Relaxed structures from a DFT study of Ge on W's site at the 1/2⟨111⟩ edge dislocation in W (Im-3m)

They can include metastable forms and reference structures, such as a clean host or a free molecule. Learned potentials proposed many of the starting structures, and made any amorphous part.

The defect in the dipole's cell (GeW608), relaxed in PBEsol with the first 428 atoms held:
609
Lattice="39.8148 0 0 0.4843 31.2347 -2.5757 0 0 7.7272" pbc="T T T"
W 19.298 15.622 -1.289
W 0.711 15.689 -1.291
W 3.355 15.82 -1.294
W 16.659 15.759 -1.286
W 6.01 15.929 -1.294
W 14.012 15.882 -1.284
W 8.679 15.984 -1.291
W 11.351 15.967 -1.287
W 3.272 20.339 -1.292
W 16.762 20.297 -1.286
W 5.967 20.417 -1.292
W 11.377 20.444 -1.288
W 14.076 20.389 -1.286
W 8.672 20.455 -1.29
W 3.152 24.807 -1.289
W 16.925 24.777 -1.291
W 5.909 24.88 -1.291
W 8.663 24.918 -1.29
W 11.415 24.911 -1.289
W 14.168 24.861 -1.289
W 19.92 29.047 -1.291
W 40.011 29.091 -1.287
W 3.028 29.21 -1.289
W 17.08 29.177 -1.29
W 5.849 29.31 -1.29
W 14.257 29.289 -1.29
W 8.653 29.368 -1.291
W 11.45 29.361 -1.29
W 5.374 9.097 -0.057
W 7.901 9.272 -0.063
W 0.574 0.068 -0.001
W 17.627 0.074 -0.002
W 3.426 0.197 -0.001
W 14.772 0.211 -0.003
W 6.273 0.311 -0.003
W 11.928 0.324 0
W 9.102 0.365 -0.002
W 26.237 4.12 -0.001
W 29.012 4.095 0
W 31.789 4.123 0.001
W 23.455 4.192 0
W 34.573 4.195 0
W 20.657 4.295 0.002
W 37.372 4.295 -0.003
W 0.37 4.408 -0.006
W 17.84 4.415 0.005
W 3.21 4.536 -0.01
W 14.991 4.553 0.006
W 6.105 4.687 -0.01
W 12.079 4.715 -0.001
W 9.093 4.819 0
W 23.569 8.638 -0.002
W 26.292 8.576 -0.002
W 29.019 8.553 -0.001
W 31.748 8.574 0.001
W 34.474 8.634 0.002
W 20.855 8.729 0.001
W 37.193 8.722 -0.002
W 18.154 8.838 0.008
W 39.901 8.827 -0.008
W 2.76 8.949 -0.023
W 15.489 8.968 0.026
W 10.375 9.293 0.041
W 37.052 13.234 0.002
W 21.007 13.252 -0.003
W 18.364 13.384 -0.001
W 39.701 13.363 0
W 2.523 13.502 -0.004
W 15.731 13.528 0.002
W 5.157 13.643 -0.005
W 7.801 13.742 -0.004
W 13.098 13.666 0.002
W 10.452 13.753 0
W 18.472 17.949 0.001
W 2.43 18.047 -0.005
W 5.097 18.148 -0.005
W 15.82 18.071 0.002
W 7.779 18.21 -0.003
W 10.468 18.217 0
W 13.151 18.166 0.002
W 18.644 22.481 -0.005
W 2.308 22.552 -0.002
W 5.031 22.632 -0.004
W 15.933 22.578 -0.001
W 7.758 22.681 -0.003
W 10.486 22.687 -0.001
W 13.212 22.651 0
W 18.875 26.91 -0.005
W 2.158 26.983 0
W 16.072 27.02 -0.002
W 4.952 27.076 -0.002
W 7.733 27.134 -0.003
W 10.508 27.145 -0.002
W 13.285 27.104 -0.001
W 21.919 31.124 0
W 36.119 31.087 -0.002
W 38.972 31.217 -0.001
W 12.895 9.13 0.063
W 7.845 6.914 1.249
W 25.276 1.925 1.288
W 28.078 1.872 1.288
W 30.875 1.887 1.288
W 22.458 2.027 1.288
W 33.685 1.962 1.288
W 36.509 2.071 1.286
W 19.623 2.152 1.289
W 39.346 2.193 1.285
W 2.385 2.325 1.284
W 16.77 2.29 1.288
W 13.895 2.44 1.286
W 5.261 2.468 1.286
W 8.141 2.579 1.282
W 11.014 2.568 1.288
W 28.098 6.325 1.287
W 30.85 6.332 1.288
W 22.591 6.436 1.289
W 25.346 6.362 1.287
W 33.605 6.383 1.288
W 19.829 6.534 1.292
W 36.365 6.465 1.286
W 17.058 6.646 1.3
W 39.13 6.564 1.281
W 2.091 6.674 1.271
W 4.908 6.789 1.259
W 14.248 6.765 1.31
W 11.331 6.902 1.325
W 25.418 10.831 1.284
W 28.12 10.79 1.286
W 30.826 10.796 1.288
W 33.528 10.847 1.29
W 22.728 10.913 1.284
W 36.219 10.936 1.29
W 20.054 11.022 1.287
W 38.894 11.047 1.287
W 17.401 11.149 1.293
W 1.731 11.175 1.279
W 4.355 11.326 1.27
W 14.775 11.3 1.302
W 6.958 11.479 1.267
W 9.565 11.543 1.288
W 12.173 11.461 1.306
W 20.178 15.576 1.285
W 1.592 15.734 1.284
W 17.539 15.714 1.289
W 14.896 15.844 1.292
W 4.239 15.86 1.281
W 12.24 15.945 1.29
W 6.899 15.955 1.283
W 9.57 15.986 1.287
W 1.483 20.271 1.284
W 17.653 20.261 1.288
W 4.169 20.369 1.283
W 6.868 20.435 1.285
W 12.278 20.431 1.289
W 14.973 20.361 1.29
W 9.574 20.457 1.287
W 1.309 24.746 1.289
W 17.845 24.745 1.283
W 4.072 24.835 1.286
W 15.086 24.836 1.286
W 6.828 24.898 1.285
W 9.58 24.921 1.286
W 12.332 24.899 1.287
W 20.871 29.001 1.285
W 1.141 29.131 1.288
W 18.025 29.135 1.285
W 3.97 29.246 1.286
W 6.786 29.336 1.285
W 12.383 29.343 1.285
W 15.196 29.255 1.286
W 9.586 29.374 1.285
W 3.644 8.994 2.544
W 6.228 9.16 2.504
W 8.746 9.3 2.54
W 18.579 0.028 2.575
W 1.525 0.112 2.575
W 4.377 0.238 2.574
W 15.724 0.166 2.573
W 7.218 0.338 2.571
W 12.874 0.291 2.574
W 10.042 0.362 2.574
W 27.163 4.106 2.575
W 29.937 4.099 2.576
W 32.716 4.143 2.576
W 24.384 4.164 2.575
W 35.505 4.226 2.575
W 21.591 4.258 2.577
W 38.308 4.331 2.572
W 1.313 4.449 2.568
W 18.781 4.373 2.579
W 15.946 4.505 2.583
W 4.167 4.583 2.566
W 7.089 4.737 2.574
W 13.058 4.661 2.581
W 10.076 4.81 2.566
W 24.476 8.614 2.573
W 27.2 8.563 2.574
W 29.928 8.555 2.576
W 32.656 8.59 2.577
W 21.758 8.696 2.575
W 35.381 8.661 2.577
W 19.052 8.8 2.581
W 38.098 8.755 2.572
W 0.982 8.865 2.564
W 16.375 8.921 2.593
W 13.754 9.07 2.625
W 11.222 9.255 2.642
W 21.891 13.211 2.572
W 19.244 13.339 2.574
W 37.936 13.276 2.577
W 0.766 13.408 2.574
W 16.608 13.479 2.577
W 3.401 13.55 2.571
W 13.976 13.623 2.578
W 6.037 13.683 2.571
W 11.336 13.732 2.577
W 8.685 13.758 2.573
W 19.353 17.905 2.576
W 0.66 17.966 2.572
W 16.705 18.033 2.577
W 3.317 18.084 2.57
W 14.043 18.138 2.578
W 5.99 18.174 2.571
W 8.675 18.219 2.573
W 11.364 18.205 2.576
W 16.838 22.548 2.574
W 3.215 22.581 2.572
W 14.12 22.63 2.576
W 5.939 22.653 2.572
W 8.667 22.688 2.573
W 11.395 22.68 2.575
W 19.814 26.871 2.57
W 40.102 26.911 2.577
W 3.09 27.016 2.574
W 17.005 26.986 2.572
W 5.88 27.1 2.573
W 8.658 27.144 2.573
W 11.433 27.137 2.574
W 14.212 27.08 2.574
W 22.871 31.078 2.576
W 37.07 31.13 2.574
W 20.015 31.216 2.575
W 3.022 6.712 3.841
W 5.87 6.835 3.829
W 5.223 11.382 3.842
W 7.826 11.514 3.846
W 26.212 1.9 3.864
W 29.01 1.869 3.864
W 31.81 1.906 3.864
W 23.399 1.989 3.863
W 34.625 1.996 3.863
W 20.57 2.109 3.864
W 37.454 2.111 3.861
W 0.48 2.236 3.86
W 17.724 2.243 3.864
W 3.342 2.372 3.86
W 14.856 2.39 3.862
W 6.223 2.512 3.862
W 11.973 2.532 3.86
W 9.099 2.584 3.859
W 26.263 6.345 3.862
W 29.015 6.322 3.863
W 31.768 6.345 3.864
W 23.51 6.408 3.863
W 34.524 6.407 3.863
W 20.75 6.499 3.866
W 37.286 6.497 3.86
W 0.238 6.599 3.854
W 17.984 6.607 3.872
W 15.193 6.724 3.884
W 8.96 6.919 3.85
W 12.319 6.864 3.899
W 26.318 10.813 3.861
W 29.022 10.786 3.862
W 31.728 10.808 3.864
W 23.624 10.882 3.859
W 34.427 10.874 3.866
W 20.943 10.983 3.861
W 37.113 10.971 3.865
W 18.283 11.105 3.866
W 39.78 11.088 3.86
W 2.609 11.222 3.852
W 15.648 11.246 3.874
W 13.041 11.413 3.883
W 10.437 11.53 3.874
W 21.058 15.53 3.86
W 39.646 15.643 3.862
W 18.419 15.668 3.863
W 2.473 15.778 3.858
W 15.778 15.802 3.867
W 5.124 15.897 3.857
W 13.127 15.916 3.867
W 7.788 15.974 3.86
W 10.46 15.981 3.864
W 18.542 20.222 3.863
W 2.377 20.306 3.859
W 15.868 20.331 3.865
W 5.068 20.395 3.859
W 7.77 20.447 3.861
W 13.178 20.412 3.865
W 10.476 20.453 3.863
W 18.767 24.71 3.857
W 2.231 24.778 3.863
W 16.005 24.808 3.861
W 4.99 24.859 3.861
W 7.746 24.911 3.861
W 10.498 24.919 3.862
W 13.25 24.882 3.862
W 39.063 29.049 3.864
W 18.971 29.092 3.86
W 2.086 29.171 3.863
W 16.137 29.217 3.861
W 4.91 29.28 3.861
W 13.319 29.319 3.861
W 7.72 29.356 3.861
W 10.518 29.371 3.861
W 16.676 0.12 5.149
W 5.325 0.277 5.149
W 13.822 0.253 5.149
W 8.161 0.356 5.148
W 36.438 4.259 5.149
W 39.246 4.369 5.146
W 2.259 4.491 5.142
W 5.133 4.634 5.141
W 11.078 4.768 5.137
W 25.384 8.593 5.149
W 39.001 8.79 5.146
W 1.873 8.905 5.135
W 4.513 9.043 5.108
W 7.064 9.223 5.073
W 22.777 13.173 5.147
W 20.125 13.295 5.148
W 1.645 13.455 5.149
W 4.278 13.598 5.146
W 6.918 13.717 5.147
W 1.544 18.008 5.147
W 4.206 18.118 5.146
W 6.884 18.195 5.147
W 17.742 22.515 5.148
W 4.122 22.608 5.147
W 6.848 22.669 5.148
W 17.939 26.949 5.147
W 6.806 27.119 5.148
W 9.583 27.148 5.149
W 15.141 27.052 5.149
W 39.438 0.025 5.15
W 2.475 0.155 5.151
W 10.984 0.347 5.151
W 25.311 4.14 5.151
W 28.088 4.098 5.151
W 30.863 4.108 5.152
W 22.524 4.224 5.152
W 33.644 4.167 5.151
W 19.72 4.334 5.154
W 16.896 4.459 5.158
W 14.028 4.606 5.156
W 8.095 4.783 5.159
W 28.11 8.556 5.15
W 30.838 8.562 5.152
W 33.565 8.611 5.153
W 22.663 8.666 5.15
W 36.287 8.69 5.151
W 19.952 8.763 5.154
W 17.263 8.878 5.163
W 14.616 9.017 5.187
W 12.057 9.2 5.225
W 9.556 9.3 5.156
W 38.819 13.319 5.152
W 17.486 13.431 5.151
W 14.854 13.577 5.154
W 12.218 13.703 5.154
W 9.568 13.762 5.15
W 17.589 17.992 5.153
W 14.932 18.106 5.154
W 9.572 18.221 5.15
W 12.259 18.189 5.153
W 1.403 22.52 5.151
W 15.027 22.606 5.151
W 9.577 22.69 5.15
W 12.304 22.668 5.151
W 1.223 26.947 5.152
W 4.022 27.047 5.15
W 12.358 27.123 5.15
W 20.968 31.17 5.151
W 38.021 31.173 5.15
W 27.145 1.883 6.44
W 29.943 1.875 6.44
W 32.746 1.932 6.439
W 24.338 1.955 6.439
W 35.567 2.032 6.438
W 21.515 2.067 6.44
W 18.675 2.197 6.44
W 38.399 2.151 6.436
W 1.431 2.28 6.436
W 15.814 2.339 6.439
W 4.301 2.42 6.437
W 12.933 2.49 6.436
W 7.182 2.55 6.436
W 10.057 2.582 6.439
W 27.181 6.332 6.438
W 29.933 6.325 6.439
W 24.428 6.383 6.439
W 32.686 6.362 6.44
W 35.444 6.435 6.438
W 21.671 6.467 6.441
W 38.208 6.53 6.435
W 1.163 6.636 6.426
W 18.907 6.569 6.446
W 3.961 6.749 6.413
W 6.849 6.882 6.393
W 27.219 10.799 6.437
W 29.924 10.788 6.439
W 32.629 10.825 6.441
W 21.835 10.947 6.436
W 24.52 10.855 6.435
W 35.324 10.903 6.442
W 38.005 11.008 6.439
W 0.849 11.131 6.433
W 19.167 11.063 6.44
W 16.523 11.196 6.447
W 3.483 11.273 6.424
W 6.089 11.435 6.417
W 8.694 11.537 6.429
W 16.128 6.685 6.456
W 13.293 6.811 6.466
W 10.273 6.922 6.451
W 13.906 11.357 6.457
W 11.304 11.501 6.455
W 29.912 19.698 -1.283
W 27.305 19.757 -1.316
W 32.521 19.796 -1.261
W 24.705 19.901 -1.312
W 35.121 19.963 -1.27
W 22.084 20.053 -1.3
W 37.75 20.111 -1.281
W 0.593 20.234 -1.289
W 19.433 20.182 -1.291
W 28.257 24.316 -1.322
W 25.294 24.441 -1.317
W 34.615 24.488 -1.262
W 22.467 24.559 -1.309
W 37.426 24.606 -1.274
W 0.386 24.713 -1.285
W 19.689 24.673 -1.296
W 28.533 28.658 -1.289
W 31.398 28.678 -1.285
W 25.656 28.762 -1.286
W 34.28 28.811 -1.288
W 22.777 28.908 -1.29
W 37.156 28.959 -1.287
W 31.711 24.343 -1.248
W 26.575 22.058 -0.09
W 29.024 13.023 -0.001
W 31.712 13.047 0.001
W 23.665 13.14 -0.004
W 26.337 13.058 -0.004
W 34.39 13.121 0.004
W 29.03 17.482 -0.004
W 31.682 17.523 0.006
W 26.389 17.555 -0.007
W 34.321 17.641 0.006
W 23.75 17.677 -0.007
W 21.116 17.817 -0.002
W 36.954 17.785 0.003
W 39.594 17.922 -0.002
W 29.078 21.944 -0.021
W 24.002 22.236 -0.037
W 34.093 22.19 0.05
W 36.724 22.337 0.022
W 21.343 22.367 -0.016
W 39.412 22.453 0.003
W 30.467 26.425 0.002
W 27.497 26.483 0.005
W 24.559 26.645 -0.007
W 33.438 26.595 0.007
W 36.324 26.747 0.007
W 21.696 26.786 -0.009
W 39.161 26.873 0.003
W 27.61 30.897 -0.001
W 30.434 30.882 0.001
W 24.77 30.994 0
W 33.265 30.959 0.002
W 31.552 21.997 0.092
W 25.471 15.335 1.282
W 28.136 15.264 1.283
W 30.808 15.269 1.289
W 33.472 15.344 1.291
W 22.82 15.447 1.282
W 36.125 15.462 1.291
W 38.766 15.598 1.288
W 28.182 19.724 1.269
W 30.782 19.72 1.305
W 25.573 19.848 1.261
W 33.383 19.852 1.315
W 22.961 20.008 1.273
W 35.992 20.018 1.302
W 20.318 20.14 1.282
W 38.634 20.154 1.291
W 29.408 24.281 1.304
W 26.268 24.392 1.25
W 32.701 24.391 1.322
W 23.4 24.521 1.264
W 35.562 24.528 1.311
W 20.613 24.636 1.276
W 38.354 24.644 1.297
W 29.488 28.65 1.288
W 26.615 28.719 1.289
W 32.358 28.716 1.289
W 23.733 28.859 1.286
W 35.242 28.863 1.289
W 38.11 29.004 1.289
W 27.43 22.021 2.482
W 24.875 22.185 2.523
W 27.231 13.041 2.573
W 29.92 13.025 2.575
W 24.554 13.109 2.571
W 32.606 13.068 2.578
W 35.279 13.157 2.579
W 27.263 17.515 2.569
W 29.915 17.481 2.575
W 24.626 17.633 2.568
W 32.565 17.551 2.582
W 35.199 17.688 2.581
W 21.993 17.77 2.571
W 37.832 17.832 2.577
Ge 29.901 21.947 2.618
W 34.956 22.242 2.614
W 22.233 22.326 2.555
W 19.55 22.443 2.568
W 37.618 22.377 2.588
W 0.497 22.487 2.579
W 28.486 26.441 2.588
W 31.465 26.474 2.572
W 25.524 26.595 2.566
W 34.405 26.646 2.583
W 22.645 26.742 2.566
W 37.274 26.791 2.582
W 28.552 30.882 2.575
W 31.374 30.899 2.579
W 25.719 30.956 2.576
W 34.213 30.997 2.576
W 32.382 22.075 2.662
W 26.44 19.802 3.832
W 23.836 19.958 3.843
W 27.218 24.356 3.828
W 24.339 24.482 3.834
W 21.536 24.598 3.848
W 26.359 15.307 3.859
W 29.026 15.259 3.862
W 31.698 15.285 3.867
W 23.702 15.406 3.858
W 34.359 15.38 3.868
W 37.005 15.507 3.866
W 29.041 19.699 3.852
W 31.639 19.761 3.881
W 34.252 19.906 3.886
W 21.201 20.098 3.855
W 36.869 20.067 3.872
W 39.52 20.194 3.864
W 30.658 24.278 3.872
W 33.662 24.441 3.894
W 36.495 24.567 3.88
W 39.278 24.68 3.87
W 27.575 28.681 3.863
W 30.444 28.656 3.869
W 24.693 28.811 3.863
W 33.319 28.762 3.864
W 36.2 28.911 3.864
W 21.821 28.955 3.861
W 28.127 13.029 5.149
W 25.444 13.079 5.146
W 28.149 17.498 5.145
W 25.506 17.591 5.143
W 22.872 17.724 5.145
W 28.261 21.96 5.067
W 25.733 22.133 5.084
W 23.123 22.282 5.12
W 20.447 22.405 5.142
W 29.479 26.408 5.15
W 26.495 26.547 5.15
W 23.597 26.696 5.142
W 20.753 26.829 5.144
W 30.815 13.032 5.152
W 33.499 13.093 5.154
W 36.167 13.194 5.154
W 30.8 17.496 5.156
W 33.438 17.6 5.155
W 36.076 17.736 5.156
W 20.236 17.861 5.15
W 38.712 17.878 5.151
W 30.728 21.95 5.223
W 33.237 22.126 5.223
W 35.839 22.292 5.177
W 38.511 22.416 5.161
W 32.449 26.527 5.154
W 35.368 26.699 5.158
W 38.219 26.833 5.156
W 26.665 30.924 5.151
W 29.491 30.875 5.152
W 32.318 30.924 5.154
W 23.82 31.036 5.152
W 35.164 31.04 5.151
W 27.244 15.279 6.435
W 29.918 15.262 6.439
W 32.588 15.31 6.443
W 24.586 15.369 6.433
W 35.242 15.42 6.444
W 21.939 15.489 6.435
W 37.886 15.551 6.441
